Relaxed structures: Pm-3m BaSnO3(100) on R-3m LaCuO2(01-12)

4 cells of BaSnO3(100) on 3 of LaCuO2(01-12), with [011] along [01-1-1]; the film is strained by +3.8% and −1.4% in the plane and −0.4% along its normal. The learned potential PET-MAD placed the film on the substrate, for up to three pairs of terminations. DFT then relaxed up to 6 Å on each side of the interface, with the rest of the substrate held and the rest of the film rigid, and the same atoms of each slab alone.

The interface (20 Ba, 18 Cu, 18 La, 96 O and 20 Sn atoms), relaxed in r2SCAN+rVV10:
172
Lattice="0 6.0539 0 -11.4957 0 0 0 0 50.4" pbc="T T F"
O -11.492 4.649 6.784
O -7.66 4.649 6.784
O -3.828 4.649 6.784
La -9.576 5.849 7.268
La -5.744 5.849 7.268
La -1.912 5.849 7.268
Cu -11.489 2.964 7.359
Cu -7.657 2.964 7.359
Cu -3.825 2.964 7.359
O -11.491 1.242 7.863
O -7.659 1.242 7.863
O -3.827 1.242 7.863
O -9.575 5.856 9.617
O -5.743 5.856 9.617
O -1.911 5.856 9.617
La -7.663 1.182 10.261
La -3.832 1.182 10.261
La 0 1.182 10.261
Cu -9.576 4.185 10.287
Cu -5.744 4.185 10.287
Cu -1.912 4.185 10.287
O -9.579 2.508 10.932
O -5.747 2.508 10.932
O -1.915 2.508 10.932
O -7.664 1.064 12.695
O -3.832 1.064 12.695
O 0 1.064 12.695
La -9.58 2.416 13.353
La -5.748 2.416 13.353
La -1.916 2.416 13.353
Cu -7.664 5.443 13.353
Cu -3.832 5.443 13.353
Cu 0 5.443 13.353
O -7.664 3.768 14.01
O -3.832 3.768 14.01
O 0 3.768 14.01
O -9.58 2.276 15.784
O -5.748 2.276 15.784
O -1.916 2.276 15.784
Cu -9.58 0.602 16.442
Cu -5.748 0.602 16.442
Cu -1.916 0.602 16.442
La -7.664 3.629 16.442
La -3.832 3.629 16.442
La 0 3.629 16.442
O -9.58 4.981 17.099
O -5.748 4.981 17.099
O -1.916 4.981 17.099
O -7.677 3.498 18.894
O -3.789 3.521 18.884
O -11.484 3.558 18.877
Cu -7.669 1.821 19.54
Cu -3.795 1.842 19.508
La -5.732 4.88 19.475
Cu -11.474 1.919 19.596
La -9.597 4.916 19.551
La -1.863 4.919 19.558
O -3.806 0.158 20.132
O -7.657 0.134 20.179
O -11.464 0.285 20.302
O -5.67 4.573 21.885
O -9.758 4.779 21.983
O -1.71 4.841 21.988
Cu -5.706 2.92 22.513
Cu -9.493 3.139 22.637
Cu -1.903 3.19 22.639
La -7.574 5.827 22.597
La -3.864 5.986 22.552
O -5.769 1.18 22.709
La -11.442 0.272 22.773
O -9.109 1.484 23.242
O -2.182 1.506 23.241
O -7.105 5.694 25.049
O -4.119 5.71 25.026
O -10.001 5.767 25.026
O -1.184 5.795 25.034
Sn -8.582 1.349 25.249
Sn -2.627 1.342 25.253
Sn -5.603 4.187 25.253
O -7.069 2.747 25.434
O -4.143 2.742 25.428
Sn -11.342 4.263 25.435
O -9.957 2.814 25.609
O -1.242 2.82 25.582
Ba -5.604 1.2 27.193
O -8.489 1.06 27.268
O -2.709 1.062 27.267
Ba -8.442 4.335 27.285
Ba -2.755 4.33 27.281
O -5.595 4.432 27.272
Ba -11.347 1.244 27.374
O -11.353 4.552 27.392
Sn -8.464 1.258 29.341
Sn -2.733 1.257 29.342
O -9.904 2.781 29.298
O -7.032 2.772 29.275
O -4.162 2.774 29.274
O -1.292 2.78 29.296
Sn -5.598 4.294 29.336
Sn -11.346 4.308 29.381
O -9.901 5.819 29.434
O -7.03 5.803 29.378
O -4.164 5.801 29.377
O -1.296 5.819 29.435
Ba -11.346 1.267 31.393
O -8.472 1.267 31.393
Ba -5.598 1.267 31.393
O -2.724 1.267 31.393
O -11.346 4.294 31.393
Ba -8.472 4.294 31.393
O -5.598 4.294 31.393
Ba -2.724 4.294 31.393
Sn -8.472 1.267 33.446
Sn -2.724 1.267 33.446
O -9.909 2.781 33.446
O -7.035 2.781 33.446
O -4.161 2.781 33.446
O -1.287 2.781 33.446
Sn -11.346 4.294 33.446
Sn -5.598 4.294 33.446
O -9.909 5.808 33.446
O -7.035 5.808 33.446
O -4.161 5.808 33.446
O -1.287 5.808 33.446
Ba -11.346 1.267 35.498
O -8.472 1.267 35.498
Ba -5.598 1.267 35.498
O -2.724 1.267 35.498
O -11.346 4.294 35.498
Ba -8.472 4.294 35.498
O -5.598 4.294 35.498
Ba -2.724 4.294 35.498
Sn -8.472 1.267 37.551
Sn -2.724 1.267 37.551
O -9.909 2.781 37.551
O -7.035 2.781 37.551
O -4.161 2.781 37.551
O -1.287 2.781 37.551
Sn -11.346 4.294 37.551
Sn -5.598 4.294 37.551
O -9.909 5.808 37.551
O -7.035 5.808 37.551
O -4.161 5.808 37.551
O -1.287 5.808 37.551
Ba -11.347 1.265 39.568
O -8.472 1.267 39.601
Ba -5.599 1.265 39.568
O -2.724 1.267 39.601
O -11.346 4.294 39.601
Ba -8.473 4.292 39.568
O -5.598 4.294 39.601
Ba -2.725 4.292 39.568
O -9.91 2.777 41.634
O -7.034 2.779 41.635
O -4.162 2.777 41.634
O -1.286 2.779 41.635
O -9.908 5.806 41.635
O -7.036 5.804 41.634
O -4.16 5.806 41.635
O -1.288 5.804 41.634
Sn -8.471 1.265 41.659
Sn -2.723 1.265 41.659
Sn -11.345 4.292 41.659
Sn -5.597 4.292 41.659
Ba -11.344 1.267 43.545
Ba -5.596 1.267 43.545
Ba -8.47 4.294 43.545
Ba -2.723 4.294 43.545
O -8.471 1.262 43.688
O -2.724 1.262 43.688
O -11.345 4.289 43.688
O -5.597 4.289 43.688

The strained slab of Pm-3m BaSnO3(100) alone (20 Ba, 60 O and 20 Sn atoms), relaxed in r2SCAN+rVV10:
100
Lattice="0 6.0539 0 -11.4957 0 0 0 0 32" pbc="T T F"
Sn -8.393 1.361 6.809
Sn -2.645 1.361 6.809
O -9.83 2.875 6.809
O -6.956 2.875 6.808
O -4.082 2.875 6.809
O -1.208 2.875 6.808
Sn -11.267 4.388 6.809
Sn -5.519 4.388 6.809
O -9.829 5.902 6.808
O -6.956 5.902 6.809
O -4.082 5.902 6.808
O -1.208 5.902 6.809
Ba -11.267 1.362 8.774
O -8.393 1.361 8.818
Ba -5.519 1.362 8.774
O -2.645 1.361 8.818
O -11.267 4.388 8.818
Ba -8.393 4.389 8.774
O -5.519 4.388 8.818
Ba -2.645 4.389 8.774
Sn -8.393 1.362 10.868
Sn -2.645 1.362 10.868
O -9.83 2.876 10.861
O -6.956 2.876 10.861
O -4.082 2.876 10.861
O -1.208 2.876 10.861
Sn -11.267 4.389 10.868
Sn -5.519 4.389 10.868
O -9.83 5.903 10.861
O -6.956 5.903 10.861
O -4.082 5.903 10.861
O -1.208 5.903 10.861
Ba -11.267 1.363 12.909
O -8.393 1.363 12.909
Ba -5.52 1.363 12.909
O -2.646 1.363 12.909
O -11.267 4.39 12.909
Ba -8.393 4.39 12.909
O -5.52 4.39 12.909
Ba -2.646 4.39 12.909
Sn -8.393 1.363 14.962
Sn -2.646 1.363 14.962
O -9.83 2.877 14.962
O -6.956 2.877 14.962
O -4.082 2.877 14.962
O -1.209 2.877 14.962
Sn -11.267 4.39 14.962
Sn -5.52 4.39 14.962
O -9.83 5.904 14.962
O -6.956 5.904 14.962
O -4.082 5.904 14.962
O -1.209 5.904 14.962
Ba -11.267 1.363 17.014
O -8.393 1.363 17.014
Ba -5.52 1.363 17.014
O -2.646 1.363 17.014
O -11.267 4.39 17.014
Ba -8.393 4.39 17.014
O -5.52 4.39 17.014
Ba -2.646 4.39 17.014
Sn -8.393 1.363 19.067
Sn -2.646 1.363 19.067
O -9.83 2.877 19.067
O -6.956 2.877 19.067
O -4.082 2.877 19.067
O -1.209 2.877 19.067
Sn -11.267 4.39 19.067
Sn -5.52 4.39 19.067
O -9.83 5.904 19.067
O -6.956 5.904 19.067
O -4.082 5.904 19.067
O -1.209 5.904 19.067
Ba -11.268 1.361 21.084
O -8.394 1.363 21.117
Ba -5.52 1.361 21.084
O -2.646 1.363 21.117
O -11.268 4.39 21.117
Ba -8.394 4.388 21.084
O -5.52 4.39 21.117
Ba -2.646 4.388 21.084
Sn -8.392 1.361 23.175
Sn -2.644 1.361 23.175
O -9.831 2.873 23.151
O -6.956 2.875 23.151
O -4.083 2.873 23.151
O -1.208 2.875 23.151
Sn -11.266 4.388 23.175
Sn -5.518 4.388 23.175
O -9.83 5.902 23.151
O -6.957 5.9 23.151
O -4.082 5.902 23.151
O -1.21 5.9 23.151
Ba -11.266 1.363 25.061
Ba -5.518 1.363 25.061
Ba -8.392 4.39 25.061
Ba -2.644 4.39 25.061
O -8.393 1.358 25.204
O -2.645 1.358 25.204
O -11.267 4.385 25.204
O -5.519 4.385 25.204

The interface (20 Ba, 18 Cu, 18 La, 96 O and 20 Sn atoms), relaxed in r2SCAN+rVV10:
172
Lattice="0 6.0539 0 -11.4957 0 0 0 0 50.4" pbc="T T F"
O -11.492 4.649 6.872
O -7.66 4.649 6.872
O -3.828 4.649 6.872
Cu -11.489 2.964 7.448
Cu -7.657 2.964 7.448
Cu -3.825 2.964 7.448
La -9.576 5.849 7.356
La -5.744 5.849 7.356
La -1.912 5.849 7.356
O -11.491 1.242 7.951
O -7.659 1.242 7.951
O -3.827 1.242 7.951
O -9.575 5.856 9.706
O -5.743 5.856 9.706
O -1.911 5.856 9.706
La -7.663 1.182 10.35
La -3.832 1.182 10.35
La 0 1.182 10.35
Cu -9.576 4.185 10.376
Cu -5.744 4.185 10.376
Cu -1.912 4.185 10.376
O -9.579 2.508 11.021
O -5.747 2.508 11.021
O -1.915 2.508 11.021
O -7.664 1.064 12.784
O -3.832 1.064 12.784
O 0 1.064 12.784
La -9.58 2.416 13.441
La -5.748 2.416 13.441
La -1.916 2.416 13.441
Cu -7.664 5.443 13.441
Cu -3.832 5.443 13.441
Cu 0 5.443 13.441
O -7.664 3.768 14.099
O -3.832 3.768 14.099
O 0 3.768 14.099
O -9.58 2.276 15.873
O -5.748 2.276 15.873
O -1.916 2.276 15.873
Cu -9.58 0.602 16.53
Cu -5.748 0.602 16.53
Cu -1.916 0.602 16.53
La -7.664 3.629 16.53
La -3.832 3.629 16.53
La 0 3.629 16.53
O -9.58 4.981 17.188
O -5.748 4.981 17.188
O -1.916 4.981 17.188
O -3.79 3.532 18.945
O -0.043 3.533 18.945
O -7.665 3.377 18.984
Cu -11.473 1.864 19.557
Cu -3.856 1.863 19.557
La -9.593 4.799 19.596
La -5.736 4.798 19.595
La -1.917 4.909 19.641
Cu -7.665 1.706 19.68
O -11.435 0.202 20.199
O -3.895 0.201 20.199
O -7.665 6.028 20.265
O -9.867 4.584 22.109
O -5.464 4.584 22.109
O -1.917 5.067 22.057
Cu -9.48 2.855 22.345
Cu -5.851 2.854 22.345
La -11.421 0.397 22.557
La -3.91 0.396 22.556
Cu -1.918 3.357 22.568
La -7.666 5.508 22.664
O -9.186 1.178 22.814
O -6.145 1.177 22.813
O -1.918 1.627 22.983
O -7.667 4.476 25.084
O -10.733 1.085 25.221
O -4.605 1.087 25.222
Ba -7.667 1.462 25.261
Ba -10.624 4.224 25.348
Ba -4.713 4.225 25.349
O -1.921 4.398 25.298
Ba -1.921 1.291 25.552
O -9.113 2.807 27.117
O -6.224 2.808 27.119
Sn -10.549 1.232 27.242
Sn -4.788 1.233 27.243
Sn -7.669 4.35 27.175
O -3.384 2.791 27.307
O -0.457 2.791 27.306
Sn -1.921 4.309 27.311
O -9.1 5.819 27.262
O -6.237 5.82 27.263
O -3.376 5.78 27.443
O -0.466 5.78 27.442
O -10.485 1.322 29.302
Ba -7.669 1.281 29.311
O -4.853 1.322 29.302
O -7.669 4.242 29.268
O -1.921 4.215 29.34
Ba -10.527 4.272 29.328
Ba -4.811 4.272 29.328
Ba -1.921 1.277 29.362
Sn -10.543 1.263 31.351
Sn -4.795 1.263 31.351
O -9.106 2.776 31.351
O -6.232 2.776 31.351
O -3.358 2.776 31.351
O -0.484 2.776 31.351
Sn -7.669 4.29 31.351
Sn -1.921 4.29 31.351
O -9.106 5.803 31.351
O -6.232 5.803 31.351
O -3.358 5.803 31.351
O -0.484 5.803 31.351
O -10.543 1.263 33.404
Ba -7.669 1.263 33.404
O -4.795 1.263 33.404
Ba -1.921 1.263 33.404
Ba -10.543 4.29 33.404
O -7.669 4.29 33.404
Ba -4.795 4.29 33.404
O -1.921 4.29 33.404
Sn -10.543 1.263 35.456
Sn -4.795 1.263 35.456
O -9.106 2.776 35.456
O -6.232 2.776 35.456
O -3.358 2.776 35.456
O -0.484 2.776 35.456
Sn -7.669 4.29 35.456
Sn -1.921 4.29 35.456
O -9.106 5.803 35.456
O -6.232 5.803 35.456
O -3.358 5.803 35.456
O -0.484 5.803 35.456
O -10.543 1.263 37.509
Ba -7.669 1.263 37.509
O -4.795 1.263 37.509
Ba -1.921 1.263 37.509
Ba -10.543 4.29 37.509
O -7.669 4.29 37.509
Ba -4.795 4.29 37.509
O -1.921 4.29 37.509
Sn -10.541 1.261 39.551
Sn -4.793 1.261 39.551
O -9.103 2.774 39.555
O -6.232 2.774 39.555
O -3.355 2.774 39.555
O -0.484 2.774 39.555
Sn -7.667 4.288 39.551
Sn -1.919 4.288 39.551
O -9.106 5.801 39.555
O -6.229 5.801 39.555
O -3.358 5.801 39.555
O -0.481 5.801 39.555
O -10.541 1.259 41.599
O -4.793 1.259 41.599
O -7.667 4.286 41.599
O -1.92 4.286 41.599
Ba -7.668 1.26 41.654
Ba -1.92 1.26 41.654
Ba -10.542 4.287 41.654
Ba -4.794 4.287 41.654
Sn -10.54 1.261 43.614
Sn -4.793 1.261 43.614
O -9.101 2.772 43.619
O -6.233 2.772 43.618
O -3.353 2.772 43.619
O -0.485 2.772 43.618
Sn -7.667 4.287 43.614
Sn -1.919 4.287 43.614
O -9.107 5.8 43.618
O -6.227 5.799 43.619
O -3.359 5.8 43.618
O -0.479 5.799 43.619

The strained slab of Pm-3m BaSnO3(100) alone (20 Ba, 60 O and 20 Sn atoms), relaxed in r2SCAN+rVV10:
100
Lattice="0 6.0539 0 -11.4957 0 0 0 0 32" pbc="T T F"
O -10.543 1.236 6.801
O -4.795 1.236 6.801
O -7.669 4.263 6.801
O -1.921 4.263 6.801
Ba -7.669 1.238 6.949
Ba -1.921 1.238 6.949
Ba -10.543 4.265 6.949
Ba -4.795 4.265 6.949
Sn -10.543 1.237 8.824
Sn -4.795 1.237 8.824
Sn -7.669 4.264 8.824
Sn -1.921 4.264 8.824
O -9.106 2.75 8.855
O -6.232 2.75 8.855
O -3.358 2.75 8.855
O -0.484 2.75 8.855
O -9.106 5.777 8.855
O -6.232 5.777 8.855
O -3.358 5.777 8.855
O -0.484 5.777 8.855
O -10.543 1.237 10.889
Ba -7.669 1.238 10.913
O -4.795 1.237 10.889
Ba -1.921 1.238 10.913
Ba -10.543 4.265 10.913
O -7.669 4.264 10.889
Ba -4.795 4.265 10.913
O -1.921 4.264 10.889
Sn -10.543 1.238 12.934
Sn -4.795 1.238 12.934
O -9.106 2.752 12.934
O -6.232 2.752 12.934
O -3.358 2.752 12.934
O -0.484 2.752 12.934
Sn -7.669 4.265 12.934
Sn -1.921 4.265 12.934
O -9.106 5.779 12.934
O -6.232 5.779 12.934
O -3.358 5.779 12.934
O -0.484 5.779 12.934
O -10.543 1.238 14.987
Ba -7.669 1.238 14.987
O -4.795 1.238 14.987
Ba -1.921 1.238 14.987
Ba -10.543 4.265 14.987
O -7.669 4.265 14.987
Ba -4.795 4.265 14.987
O -1.921 4.265 14.987
Sn -10.543 1.238 17.039
Sn -4.795 1.238 17.039
O -9.106 2.752 17.039
O -6.232 2.752 17.039
O -3.358 2.752 17.039
O -0.484 2.752 17.039
Sn -7.669 4.265 17.039
Sn -1.921 4.265 17.039
O -9.106 5.779 17.039
O -6.232 5.779 17.039
O -3.358 5.779 17.039
O -0.484 5.779 17.039
O -10.543 1.238 19.092
Ba -7.669 1.238 19.092
O -4.795 1.238 19.092
Ba -1.921 1.238 19.092
Ba -10.543 4.265 19.092
O -7.669 4.265 19.092
Ba -4.795 4.265 19.092
O -1.921 4.265 19.092
Sn -10.542 1.236 21.134
Sn -4.794 1.236 21.134
O -9.104 2.749 21.137
O -6.233 2.75 21.138
O -3.356 2.749 21.137
O -0.485 2.75 21.138
Sn -7.668 4.263 21.134
Sn -1.92 4.263 21.134
O -9.107 5.777 21.138
O -6.23 5.776 21.137
O -3.359 5.777 21.138
O -0.482 5.776 21.137
O -10.542 1.234 23.182
Ba -7.668 1.235 23.237
O -4.794 1.234 23.182
Ba -1.921 1.235 23.237
Ba -10.542 4.262 23.237
O -7.668 4.261 23.182
Ba -4.795 4.262 23.237
O -1.92 4.261 23.182
Sn -10.541 1.236 25.197
Sn -4.793 1.236 25.197
O -9.102 2.747 25.202
O -6.233 2.748 25.201
O -3.354 2.747 25.202
O -0.485 2.748 25.201
Sn -7.667 4.263 25.197
Sn -1.919 4.263 25.197
O -9.107 5.775 25.201
O -6.228 5.774 25.202
O -3.359 5.775 25.201
O -0.48 5.774 25.202
